Relaxed surfaces of NbGe (P213)

Miller indices refer to the conventional cell with roughly a = 5.2 Å. A slab's termination, or an adsorbate's site, needn't be the most stable one. Unless it was free, the lattice is the bulk crystal's, which may come from another functional.

A (100) slab (8 Ge and 8 Nb atoms), relaxed in r2SCAN:
16
Lattice="5.136 0 0 0 5.136 0 0 0 23.6243" pbc="T T F"
Ge 1.652 2.132 7.532
Nb 4.204 3.035 7.678
Ge 4.644 0.388 8.399
Nb 2.007 4.629 8.544
Nb 3.178 2.032 9.944
Ge 0.541 3.091 10.096
Ge 3.099 4.67 11.018
Nb 0.573 0.571 11.06
Ge 2.037 2.102 12.606
Nb 4.563 3.139 12.565
Ge 4.595 0.523 13.528
Nb 1.958 4.6 13.68
Nb 3.129 2.061 15.08
Ge 0.492 2.956 15.225
Nb 0.932 0.467 15.947
Ge 3.484 4.7 16.093

A (100) slab with H added as an adsorbate (16 Ge, 1 H and 16 Nb atoms), relaxed in r2SCAN with the first 16 atoms held:
33
Lattice="5.136 5.136 0 -5.136 5.136 0 0 0 23.6243" pbc="T T F"
Ge 1.652 2.132 6.282
Ge 1.652 7.268 6.282
Nb -0.932 3.035 6.428
Nb -0.932 8.171 6.428
Ge -0.492 5.524 7.149
Ge 4.644 5.524 7.149
Nb -3.129 4.629 7.294
Nb 2.007 4.629 7.294
Nb -1.958 2.032 8.694
Nb -1.958 7.168 8.694
Ge 0.541 3.091 8.846
Ge 0.541 8.227 8.846
Ge -2.037 4.67 9.768
Ge 3.099 4.67 9.768
Nb -4.563 5.707 9.81
Nb 0.573 5.707 9.81
Nb -0.583 3.136 11.28
Nb -0.559 8.293 11.309
Ge 2.059 2.085 11.384
Ge 2.037 7.236 11.356
Ge -0.556 5.664 12.271
Ge 4.604 5.652 12.291
Nb -3.184 4.57 12.447
Nb 1.954 4.6 12.43
Nb 3.114 7.155 13.844
Ge 0.447 2.961 13.862
Nb -2.048 7.118 13.936
Ge 0.465 8.068 13.987
Nb 0.924 5.582 14.703
Ge -1.63 4.565 14.804
Nb -4.191 5.645 14.755
Ge 3.491 4.67 14.85
H -3.049 6.947 15.587

A (100) slab with H added as an adsorbate (16 Ge, 1 H and 16 Nb atoms), relaxed in r2SCAN with the first 16 atoms held:
33
Lattice="5.136 5.136 0 -5.136 5.136 0 0 0 23.6243" pbc="T T F"
Ge 1.652 2.132 6.282
Ge 1.652 7.268 6.282
Nb -0.932 3.035 6.428
Nb -0.932 8.171 6.428
Ge -0.492 5.524 7.149
Ge 4.644 5.524 7.149
Nb -3.129 4.629 7.294
Nb 2.007 4.629 7.294
Nb -1.958 2.032 8.694
Nb -1.958 7.168 8.694
Ge 0.541 3.091 8.846
Ge 0.541 8.227 8.846
Ge -2.037 4.67 9.768
Ge 3.099 4.67 9.768
Nb -4.563 5.707 9.81
Nb 0.573 5.707 9.81
Ge 2.039 2.121 11.349
Nb -0.566 3.138 11.324
Nb -0.568 8.275 11.306
Ge 2.046 7.224 11.362
Ge -0.529 0.528 12.273
Ge -0.533 5.652 12.273
Nb -3.162 4.609 12.429
Nb 1.961 4.596 12.471
Nb -1.991 2.072 13.81
Nb -1.967 7.195 13.812
Ge 0.541 8.085 13.937
Ge 0.514 2.953 13.993
Nb -4.184 5.585 14.688
Nb 0.851 5.662 14.747
Ge 3.396 4.712 14.832
Ge -1.676 4.715 14.89
H 2.002 4.684 15.951

A (110) slab (12 Ge and 12 Nb atoms), relaxed in r2SCAN:
24
Lattice="5.136 0 0 0 7.2633 0 0 0 25.2632" pbc="T T F"
Ge 1.869 1.145 7.31
Ge 3.1 3.232 8.067
Nb 4.417 0.867 8.216
Nb 0.523 3.518 8.92
Nb 3.143 5.612 9.218
Ge 0.527 6.159 9.638
Nb 2.096 1.052 10.006
Ge 4.689 1.801 10.677
Ge 2.12 3.673 11.024
Nb 4.641 4.472 11.664
Ge 3.103 6.566 11.819
Nb 0.598 7.216 12.473
Nb 3.166 1.863 12.79
Ge 0.535 2.514 13.445
Nb 2.073 4.607 13.599
Ge 4.688 5.407 14.239
Ge 2.121 0.015 14.586
Nb 4.664 0.763 15.257
Ge 3.095 2.92 15.625
Nb 0.575 3.467 16.045
Nb 3.091 5.562 16.343
Nb 1.849 0.948 17.047
Ge 0.532 5.848 17.196
Ge 4.437 0.671 17.953

A (110) slab with H added as an adsorbate (24 Ge, 1 H and 24 Nb atoms), relaxed in r2SCAN with the first 24 atoms held:
49
Lattice="5.136 7.2633 0 -5.136 7.2633 0 0 0 25.2632" pbc="T T F"
Ge -3.267 8.408 6.06
Ge 1.869 8.408 6.06
Ge -2.036 3.232 6.817
Ge -2.036 10.495 6.817
Nb -0.719 8.131 6.966
Nb 4.417 8.131 6.966
Nb 0.523 3.518 7.67
Nb 0.523 10.781 7.67
Nb -1.993 5.612 7.968
Nb 3.143 5.612 7.968
Ge 0.527 6.159 8.388
Ge 0.527 13.423 8.388
Nb -3.04 8.316 8.756
Nb 2.096 8.316 8.756
Ge -0.447 1.801 9.427
Ge -0.447 9.064 9.427
Ge 2.12 3.673 9.774
Ge 2.12 10.936 9.774
Nb -0.495 4.472 10.414
Nb -0.495 11.735 10.414
Ge -2.033 6.566 10.569
Ge 3.103 6.566 10.569
Nb -4.538 7.216 11.223
Nb 0.598 7.216 11.223
Nb -1.975 9.121 11.533
Nb 3.165 9.123 11.539
Ge 0.528 2.519 12.226
Ge 0.536 9.774 12.191
Nb -3.06 4.607 12.346
Nb 2.068 4.616 12.337
Ge -0.448 5.426 12.973
Ge -0.441 12.677 12.991
Ge -3.03 7.278 13.366
Ge 2.107 7.262 13.355
Nb -0.491 0.772 14.035
Nb -0.493 8.035 13.993
Ge -2.048 10.178 14.278
Ge -2.048 2.907 14.364
Nb 0.557 10.712 14.798
Nb 0.566 3.466 14.867
Nb -2.016 5.502 15.068
Nb 3.105 5.517 15.073
Nb 1.825 8.224 15.799
Nb -3.377 8.288 15.804
Ge 0.523 5.89 15.912
Ge 0.572 13.095 15.924
H 1.224 2.735 16.509
Ge 4.323 7.717 16.723
Ge -0.74 7.949 16.694

A (110) slab with H added as an adsorbate (24 Ge, 1 H and 24 Nb atoms), relaxed in r2SCAN with the first 24 atoms held:
49
Lattice="5.136 7.2633 0 -5.136 7.2633 0 0 0 25.2632" pbc="T T F"
Ge -3.267 8.408 6.06
Ge 1.869 8.408 6.06
Ge -2.036 3.232 6.817
Ge -2.036 10.495 6.817
Nb -0.719 8.131 6.966
Nb 4.417 8.131 6.966
Nb 0.523 3.518 7.67
Nb 0.523 10.781 7.67
Nb -1.993 5.612 7.968
Nb 3.143 5.612 7.968
Ge 0.527 6.159 8.388
Ge 0.527 13.423 8.388
Nb -3.04 8.316 8.756
Nb 2.096 8.316 8.756
Ge -0.447 1.801 9.427
Ge -0.447 9.064 9.427
Ge 2.12 3.673 9.774
Ge 2.12 10.936 9.774
Nb -0.495 4.472 10.414
Nb -0.495 11.735 10.414
Ge -2.033 6.566 10.569
Ge 3.103 6.566 10.569
Nb -4.538 7.216 11.223
Nb 0.598 7.216 11.223
Nb -1.966 9.126 11.544
Nb 3.17 9.118 11.556
Ge 0.532 2.486 12.185
Ge 0.542 9.759 12.181
Nb -3.065 4.6 12.352
Nb 2.06 4.597 12.354
Ge -0.47 5.471 12.953
Ge -0.455 12.705 12.987
Ge -3.029 7.289 13.349
Ge 2.111 7.273 13.367
Nb -0.491 0.771 14.111
Nb -0.485 8.039 14.053
Ge -2.07 10.154 14.432
Ge 3.07 10.166 14.448
Nb 0.558 3.584 14.691
Nb 0.539 10.743 14.737
Nb -2.031 5.545 15.081
Nb 3.098 5.519 15.097
H 0.293 1.872 15.502
Nb -3.266 8.136 15.842
Nb 1.791 8.191 15.823
Ge 0.536 5.845 15.936
Ge 0.542 13.053 15.959
Ge 4.22 7.537 16.841
Ge -0.733 7.863 16.764

A (100) slab (12 Ge and 12 Nb atoms), relaxed in r2SCAN:
24
Lattice="5.136 0 0 0 5.136 0 0 0 28.7602" pbc="T T F"
Ge 1.665 2.116 7.534
Nb 4.219 3.033 7.662
Ge 4.656 0.379 8.404
Nb 2.021 4.613 8.541
Nb 3.185 2.027 9.934
Ge 0.548 3.077 10.094
Ge 3.077 4.668 11.021
Nb 0.561 0.556 11.081
Nb 4.562 3.165 12.549
Ge 2.055 2.086 12.601
Ge 4.638 0.521 13.585
Nb 2.002 4.584 13.662
Nb 3.134 2.016 15.099
Ge 0.498 3.089 15.175
Nb 0.574 0.597 16.211
Ge 3.081 4.653 16.159
Ge 2.058 2.1 17.739
Nb 4.575 3.123 17.68
Ge 4.588 0.509 18.667
Nb 1.951 4.595 18.826
Nb 3.115 2.045 20.219
Ge 0.48 2.947 20.357
Nb 0.917 0.465 21.098
Ge 3.471 4.684 21.227

A (201) slab (20 Ge and 20 Nb atoms), relaxed in r2SCAN:
40
Lattice="5.136 0 0 0 11.4844 0 0 0 24.6719" pbc="T T F"
Ge 3.152 4.16 7.428
Ge 1.645 0.961 7.654
Ge 0.642 7.482 7.696
Nb 2.121 9.775 7.665
Ge 4.757 10.446 7.76
Nb 3.236 6.732 7.851
Nb 0.581 4.847 7.998
Nb 4.231 1.818 8.15
Nb 1.987 2.707 9.677
Ge 3.175 8.579 9.806
Nb 3.157 11.256 9.831
Ge 2.063 5.486 10.015
Ge 4.599 3.606 10.108
Nb 0.63 9.412 10.175
Nb 4.604 6.466 10.321
Ge 0.519 0.659 10.386
Ge 3.054 1.657 12.005
Nb 1.991 7.269 12.024
Nb 3.138 4.344 12.166
Ge 2.059 10.149 12.259
Ge 4.627 8.226 12.413
Nb 0.57 2.547 12.506
Nb 4.559 11.106 12.648
Ge 0.486 5.234 12.667
Ge 3.087 6.232 14.286
Nb 2.036 0.425 14.351
Nb 3.198 8.963 14.497
Ge 2.031 3.284 14.564
Ge 4.631 1.404 14.657
Nb 0.589 7.119 14.841
Ge 0.607 9.796 14.866
Nb 4.555 4.184 14.995
Nb 1.663 5.072 16.522
Nb 3.149 2.044 16.674
Nb 0.668 0.159 16.821
Ge 2.189 7.929 16.912
Ge 4.213 5.93 17.018
Nb 4.689 8.6 17.007
Ge 3.21 10.893 16.976
Ge 0.585 2.73 17.244

A (210) slab (20 Ge and 20 Nb atoms), relaxed in r2SCAN:
40
Lattice="5.136 0 0 0 11.4844 0 0 0 26.7083" pbc="T T F"
Ge 3.128 1.685 7.821
Ge 2.141 6.203 8.099
Nb 0.61 2.033 8.54
Nb 2.145 10.772 8.887
Nb 4.649 6.397 9.034
Nb 3.044 3.871 9.293
Ge 2.924 8.331 9.4
Ge 4.766 11.296 9.426
Ge 0.449 4.13 10.109
Nb 0.476 8.924 10.535
Ge 2.041 1.409 10.557
Nb 2.028 6.106 10.882
Nb 4.573 1.942 11.314
Nb 3.128 10.576 11.398
Ge 4.636 6.624 11.68
Ge 3.056 3.915 12.067
Ge 0.466 11.007 12.39
Ge 2.026 8.315 12.631
Nb 0.543 4.301 12.985
Nb 1.963 1.548 13.176
Nb 4.531 8.788 13.532
Nb 3.111 6.035 13.723
Ge 4.594 2.021 14.077
Ge 3.034 10.813 14.319
Ge 0.488 6.421 14.641
Ge 2.068 3.712 15.029
Nb 0.56 11.244 15.311
Nb 2.005 8.394 15.394
Nb 4.596 4.23 15.826
Nb 3.044 1.412 16.173
Ge 4.609 8.927 16.151
Ge 3.017 6.205 16.6
Ge 0.356 2.005 17.309
Ge 2.198 10.524 17.282
Nb 0.476 6.465 17.415
Nb 2.081 3.939 17.674
Nb 4.713 11.049 17.822
Nb 3.178 8.303 18.169
Ge 4.709 4.132 18.61
Ge 0.56 8.651 18.887
